Relaxed structures from a DFT study of a Si dangling bond (backed by three Si) near the interface of HfO2 on Si(001)

They can include metastable forms and reference structures, such as a clean host or a free molecule. Learned potentials proposed many of the starting structures, and made any amorphous part.

A reaction's end (H5Hf39O90Si104, net moment 1 μB), relaxed in HSE06:
238
Lattice="10.8885 0 0 0 10.8885 0 -0.3885 -0.5417 31.6355" pbc="T T T"
O 1.337 9.352 0.188
O 1.173 4.134 0.309
Si 7.636 8.393 0.396
Si 0.17 10.484 0.405
Si 5.354 10.704 0.439
Si 2.402 3.078 0.555
Si 5.814 5.004 0.729
Si 10.863 5.191 0.666
Si 2.391 8.219 0.716
Si 7.414 3.211 0.803
Si 1.235 1.319 1.69
Si 9.33 9.485 1.697
Si 6.541 1.325 1.845
Si 9.29 4.034 1.945
Si 3.97 4.12 1.93
Si 6.694 6.811 1.908
Si 3.925 9.506 1.898
Si 1.135 6.746 1.986
Si 8.023 -0.015 3.117
Si 2.55 0.025 3.186
Si 10.726 2.612 3.15
Si 5.282 8.134 3.241
Si 10.626 8.16 3.207
Si 5.229 2.678 3.271
Si 2.587 5.449 3.284
Si 8.047 5.489 3.306
Si 9.356 1.312 4.546
Si 1.191 4.021 4.535
Si 1.156 9.529 4.524
Si 6.669 9.524 4.533
Si 3.881 1.327 4.623
Si 6.63 4.074 4.574
Si 3.913 6.811 4.632
Si 9.383 6.819 4.663
Si 5.293 -0.031 5.917
Si 10.698 -0.032 5.925
Si 8.003 2.695 5.905
Si 10.758 5.406 5.928
Si 2.516 8.175 5.922
Si 2.529 2.702 5.951
Si 5.269 5.419 5.954
Si 7.987 8.178 5.951
Si 1.165 1.336 7.284
Si 6.64 1.338 7.287
Si 3.9 4.06 7.313
Si 9.367 4.057 7.263
Si 1.202 6.779 7.305
Si 6.632 6.8 7.288
Si 3.91 9.509 7.268
Si 9.351 9.512 7.318
Si 2.549 -0.019 8.613
Si 10.71 2.706 8.639
Si 8.012 5.432 8.607
Si 5.251 8.141 8.636
Si 7.987 -0.019 8.672
Si 5.274 2.691 8.654
Si 2.554 5.424 8.682
Si 10.709 8.133 8.658
Si 3.884 1.325 9.999
Si 9.361 1.357 10.007
Si 1.175 4.048 10.026
Si 6.657 4.087 9.967
Si 3.932 6.783 10.03
Si 9.351 6.758 10.015
Si 1.21 9.506 9.979
Si 6.596 9.495 10.011
Si -0.135 -0.005 11.326
Si 8.015 2.755 11.335
Si 7.939 8.091 11.346
Si 5.221 -0.034 11.37
Si 2.537 2.677 11.38
Si 5.302 5.401 11.366
Si 10.716 5.412 11.394
Si 2.558 8.155 11.355
Si 6.578 1.43 12.611
Si 9.348 9.495 12.57
Si 3.931 4.033 12.706
Si 1.236 6.772 12.711
Si 1.189 1.325 12.78
Si 9.36 4.061 12.783
Si 6.62 6.731 12.792
Si 3.876 9.487 12.778
Si 7.981 0.044 13.791
Si 10.681 8.149 13.94
Si 5.265 2.697 14.112
Si 2.64 5.412 14.074
Si 5.213 8.083 14.125
Si 2.535 -0.03 14.178
Si -0.131 2.726 14.152
Si 7.991 5.373 14.189
Si 6.674 9.594 15.136
Si 9.237 1.315 15.282
Si 9.462 6.77 15.394
Si 1.11 9.416 15.41
Si 3.958 1.306 15.542
Si 1.307 4.093 15.495
Si 6.586 4.026 15.583
Si 3.916 6.717 15.613
Si 8.107 8.347 16.418
Si 10.318 10.596 16.547
Si 1.977 7.61 16.629
Si 5.544 -0.012 16.731
Si 0.328 5.862 16.697
Si 7.674 2.292 16.752
Si 2.906 2.962 16.869
Si 5.136 5.203 17.087
O 9.17 9.487 17.187
O 6.63 1.112 17.292
O 6.973 7.665 17.317
O 4.023 4.018 17.539
H 8.371 2.831 17.945
O 10.584 0.415 18.01
H 2.177 8.039 18.031
O 4.996 9.908 17.952
O -0.034 5.412 18.203
O 2.337 2.316 18.254
O 5.724 5.757 18.511
Hf 5.976 7.999 19.028
Hf 9.223 10.228 19.301
Hf 0.996 1.396 19.446
O 7.721 8.97 19.406
O 1.677 10.301 19.533
O 3.91 7.901 19.571
Hf 3.683 10.008 19.703
O 10.571 2.834 19.778
O 8.079 0.889 19.89
O 4.328 1.071 19.943
O 8.58 6.14 19.856
Hf 10.115 4.852 19.956
O 5.97 3.013 20.052
Hf 3.939 3.176 20.218
O 10.109 8.75 20.304
O 2.485 4.57 20.486
Hf 6.833 4.953 20.456
O 8.507 3.771 20.65
O 5.494 9.736 20.616
O 6.52 7.118 20.733
O 10.488 0.379 20.767
Hf 6.242 0.905 20.782
O 2.088 1.985 21.051
O 4.816 5.063 21.055
Hf 3.339 6.626 21.135
Hf 8.381 7.848 21.171
Hf 9.212 2.006 21.375
O 0.341 5.277 21.537
Hf 0.855 9.581 21.469
O 1.519 7.648 21.573
O 2.945 10.076 21.625
O 7.629 9.881 21.888
O 7.319 1.931 22.199
O 4.034 2.893 22.242
Hf 1.66 3.816 22.281
O 4.424 7.677 22.323
O 9.14 6.357 22.424
O 6.901 4.934 22.503
O 5.24 0.474 22.645
O -0.222 2.822 22.553
Hf 3.192 0.867 22.738
O 10.194 8.74 22.849
Hf 5.707 9.116 22.754
O 3.035 5.452 22.927
Hf 0.16 6.769 22.996
Hf 5.009 4.542 23.222
O 7.42 7.96 23.245
O 1.086 -0.236 23.253
O 9.24 0.761 23.4
O 2.039 2.262 23.67
Hf 8.624 9.754 23.718
Hf 7.846 6.007 24.026
Hf 0.214 1.483 24.083
Hf 6.778 1.489 24.11
O 0.869 5.051 24.06
O 1.635 7.739 24.341
O 5.93 3.231 24.415
O 6.687 10.358 24.415
O 3.314 -0.252 24.49
O 5.749 5.989 24.52
O 9.941 6.65 24.844
O 4.989 8.59 24.759
Hf 2.613 6.008 24.946
O 3.667 4.266 25.074
O 8.554 4.415 25.234
Hf 1.67 9.586 25.262
O 0.26 2.861 25.541
O 5.149 1.317 25.617
O 8.864 9.608 25.71
O 0.742 0.406 25.784
O 7.989 1.514 25.777
Hf 10.526 4.804 25.776
O 7.667 7.044 25.845
Hf 4.788 10.264 25.904
Hf 5.692 7.252 26.104
Hf 4.415 3.013 26.364
O 1.422 5.671 26.548
O 3.67 6.84 26.481
Hf 9.426 7.769 26.574
O 0.355 8.721 26.727
O 3.062 9.497 26.785
Hf 7.829 3.28 26.886
O 5.966 4.169 26.914
O 6.237 9.187 27.055
Hf 8.034 -0.141 27.325
O 2.558 2.688 27.328
Hf 0.518 1.825 27.353
O 9.808 3.386 27.372
O 9.914 5.987 27.523
O 9.849 0.497 27.861
O 4.52 0.301 27.961
O 7.13 1.688 28.05
Hf 2.363 6.661 28.119
O 6.136 6.721 28.118
O 8.927 8.904 28.215
O 1.458 0.215 28.547
O 3.709 5.274 28.655
Hf -0.047 9.721 28.686
O 4.763 2.939 28.803
O 7.842 4.316 28.76
Hf 3.139 9.925 28.813
Hf 5.874 4.877 28.902
Hf 10.137 4.62 29.036
O 1.657 8.456 28.992
O 0.59 2.976 29.07
Hf 2.558 3.607 29.15
O 6.952 -0.463 29.195
O 1.244 5.357 29.187
O 4.382 8.424 29.239
Hf 6.362 8.469 29.181
Hf 5.656 1.149 29.292
H 9.517 1.907 30.254
H 8.894 2.292 30.412
O 7.487 7.372 30.509
O 10.246 10.243 30.52
O 4.43 -0.048 30.656
O 2.775 2.442 30.763
O 5.35 4.902 30.814
O 9.805 5.134 30.922
H 2.657 7.002 31.199
O 6.082 9.019 31.603

A reaction's end (H5Hf39O90Si104, net moment 1 μB), relaxed in HSE06:
238
Lattice="10.8885 0 0 0 10.8885 0 -0.3885 -0.5417 31.6355" pbc="T T T"
O 1.351 9.354 0.199
O 1.186 4.115 0.327
Si 7.659 8.401 0.373
Si 0.183 10.484 0.409
Si 5.35 10.688 0.432
Si 2.429 3.068 0.536
Si 7.367 3.076 0.534
Si 5.883 5.021 0.712
Si 10.865 5.158 0.669
Si 2.397 8.209 0.713
Si 1.259 1.314 1.689
Si 9.349 9.478 1.695
Si 6.582 1.298 1.835
Si 4.026 4.094 1.901
Si 6.74 6.819 1.904
Si 3.934 9.486 1.899
Si 9.329 4.06 2.037
Si 1.148 6.723 1.982
Si 8.049 -0.029 3.122
Si 2.563 0.008 3.186
Si 10.756 2.594 3.172
Si 5.3 8.12 3.237
Si 10.639 8.14 3.201
Si 5.26 2.642 3.256
Si 2.625 5.425 3.259
Si 8.041 5.487 3.338
Si 1.23 4.014 4.538
Si 1.169 9.511 4.522
Si 6.689 9.511 4.532
Si 3.905 1.313 4.614
Si 9.378 1.294 4.557
Si 6.633 4.047 4.582
Si 3.932 6.793 4.624
Si 9.405 6.81 4.675
Si 10.716 -0.052 5.931
Si 5.309 -0.047 5.915
Si 8.021 2.68 5.908
Si 10.782 5.391 5.928
Si 2.532 8.157 5.915
Si 2.556 2.683 5.952
Si 5.279 5.401 5.957
Si 8.001 8.167 5.956
Si 1.184 1.321 7.283
Si 6.655 1.323 7.287
Si 3.915 4.046 7.32
Si 9.386 4.044 7.262
Si 1.219 6.767 7.307
Si 6.645 6.785 7.287
Si 3.925 9.493 7.264
Si 9.366 9.498 7.324
Si 2.565 -0.034 8.611
Si 10.727 2.691 8.637
Si 8.028 5.418 8.605
Si 5.264 8.126 8.635
Si 7.999 -0.032 8.675
Si 5.29 2.676 8.656
Si 2.567 5.411 8.686
Si 10.723 8.118 8.661
Si 3.896 1.311 9.999
Si 9.374 1.346 10.006
Si 1.186 4.036 10.027
Si 6.67 4.076 9.967
Si 9.362 6.746 10.015
Si 3.944 6.771 10.031
Si 1.223 9.495 9.979
Si 6.607 9.482 10.012
Si -0.123 -0.016 11.326
Si 8.026 2.744 11.334
Si 7.949 8.079 11.346
Si 5.232 -0.046 11.371
Si 2.549 2.664 11.38
Si 5.313 5.389 11.365
Si 10.726 5.4 11.395
Si 2.568 8.144 11.355
Si 6.587 1.421 12.61
Si 9.356 9.486 12.569
Si 3.94 4.023 12.705
Si 1.244 6.764 12.71
Si 1.198 1.315 12.78
Si 9.368 4.052 12.784
Si 6.629 6.722 12.792
Si 3.884 9.478 12.778
Si 7.988 0.034 13.79
Si 10.689 8.14 13.94
Si 5.273 2.688 14.112
Si 2.646 5.403 14.071
Si 5.221 8.074 14.124
Si 2.543 -0.04 14.179
Si -0.124 2.716 14.151
Si 7.997 5.364 14.19
Si 6.678 9.587 15.136
Si 9.242 1.308 15.28
Si 9.466 6.765 15.394
Si 1.115 9.409 15.413
Si 3.963 1.3 15.541
Si 1.31 4.088 15.492
Si 6.59 4.02 15.584
Si 3.92 6.709 15.609
Si 8.109 8.341 16.42
Si 10.32 10.59 16.549
Si 1.982 7.602 16.628
Si 5.547 -0.017 16.731
Si 0.331 5.857 16.697
Si 7.68 2.286 16.751
Si 2.906 2.956 16.865
Si 5.135 5.198 17.085
O 9.173 9.48 17.187
O 6.635 1.106 17.288
O 6.973 7.659 17.315
O 4.022 4.013 17.531
H 8.38 2.826 17.941
O 10.579 0.414 18.01
H 2.188 8.029 18.029
O 4.996 9.905 17.951
O 2.327 2.312 18.246
O -0.036 5.411 18.202
O 5.717 5.756 18.508
Hf 5.969 8 19.023
Hf 9.215 10.235 19.303
Hf 0.989 1.403 19.448
O 7.712 8.976 19.4
O 1.672 10.306 19.535
O 3.905 7.907 19.572
Hf 3.678 10.015 19.708
O 10.564 2.84 19.775
O 8.071 0.897 19.887
O 4.325 1.077 19.936
O 8.573 6.145 19.854
Hf 10.108 4.859 19.958
O 5.965 3.02 20.054
Hf 3.934 3.182 20.227
O 10.1 8.757 20.307
O 2.478 4.576 20.486
Hf 6.826 4.957 20.459
O 5.487 9.744 20.62
O 8.502 3.778 20.653
O 6.511 7.121 20.727
O 10.48 0.386 20.764
Hf 6.236 0.908 20.784
O 2.081 1.991 21.052
O 4.809 5.069 21.059
Hf 3.336 6.635 21.14
Hf 8.369 7.855 21.168
Hf 9.203 2.012 21.377
O 0.334 5.29 21.537
Hf 0.85 9.592 21.471
O 1.515 7.658 21.575
O 2.94 10.084 21.628
O 7.625 9.893 21.881
O 7.309 1.935 22.2
O 4.024 2.899 22.246
Hf 1.652 3.828 22.282
O 4.42 7.688 22.326
O 9.134 6.37 22.422
O -0.23 2.835 22.548
O 6.894 4.941 22.506
O 5.225 0.482 22.649
Hf 3.176 0.875 22.748
Hf 5.698 9.133 22.759
O 3.026 5.46 22.931
O 10.194 8.754 22.854
Hf 0.154 6.784 22.998
O 1.082 -0.214 23.247
Hf 5 4.55 23.228
O 7.411 7.972 23.237
O 9.236 0.772 23.392
O 2.027 2.28 23.674
Hf 8.618 9.767 23.714
Hf 7.837 6.021 24.021
Hf 0.202 1.499 24.084
Hf 6.763 1.493 24.11
O 0.859 5.064 24.061
O 1.627 7.752 24.347
O 5.917 3.235 24.413
O 6.687 10.364 24.405
O 3.292 -0.229 24.508
O 5.737 6.007 24.513
O 9.93 6.669 24.843
O 4.971 8.614 24.764
Hf 2.605 6.017 24.953
O 3.66 4.28 25.086
O 8.546 4.433 25.227
Hf 1.649 9.596 25.275
O 0.234 2.876 25.539
O 5.145 1.323 25.634
O 8.854 9.628 25.707
O 0.715 0.419 25.787
O 7.982 1.529 25.771
Hf 10.517 4.825 25.774
O 7.653 7.064 25.835
Hf 4.749 10.278 25.93
Hf 5.679 7.27 26.095
Hf 4.402 3.017 26.382
O 3.666 6.845 26.487
O 1.412 5.693 26.554
Hf 9.406 7.788 26.574
O 0.336 8.736 26.735
O 3.029 9.494 26.795
Hf 7.817 3.296 26.87
O 5.964 4.197 26.885
O 6.221 9.204 27.058
Hf 8.013 -0.125 27.32
O 2.508 2.713 27.315
Hf 0.49 1.84 27.355
O 9.794 3.411 27.368
O 9.895 6.009 27.517
O 9.822 0.516 27.869
O 4.465 0.31 27.969
O 7.108 1.707 28.04
Hf 2.359 6.695 28.127
O 6.134 6.736 28.108
O 8.901 8.925 28.213
O 1.434 0.23 28.547
O 4.723 2.964 28.707
O 7.827 4.327 28.75
O 3.69 5.304 28.686
Hf -0.067 9.739 28.686
Hf 3.12 9.942 28.846
Hf 5.859 4.892 28.868
Hf 10.119 4.643 29.027
O 1.629 8.472 29.008
O 0.55 2.994 29.085
Hf 2.526 3.629 29.13
O 6.918 -0.442 29.196
O 1.221 5.382 29.181
O 4.353 8.407 29.206
Hf 6.34 8.484 29.174
Hf 5.642 1.181 29.289
O 7.506 7.389 30.485
O 10.24 10.241 30.532
O 4.387 -0.099 30.651
O 2.773 2.448 30.73
O 5.395 4.909 30.801
O 9.784 5.085 30.935
H 5.794 2.199 31.111
H 8.009 2.329 31.103
H 2.659 6.996 31.191
O 6.075 8.997 31.589
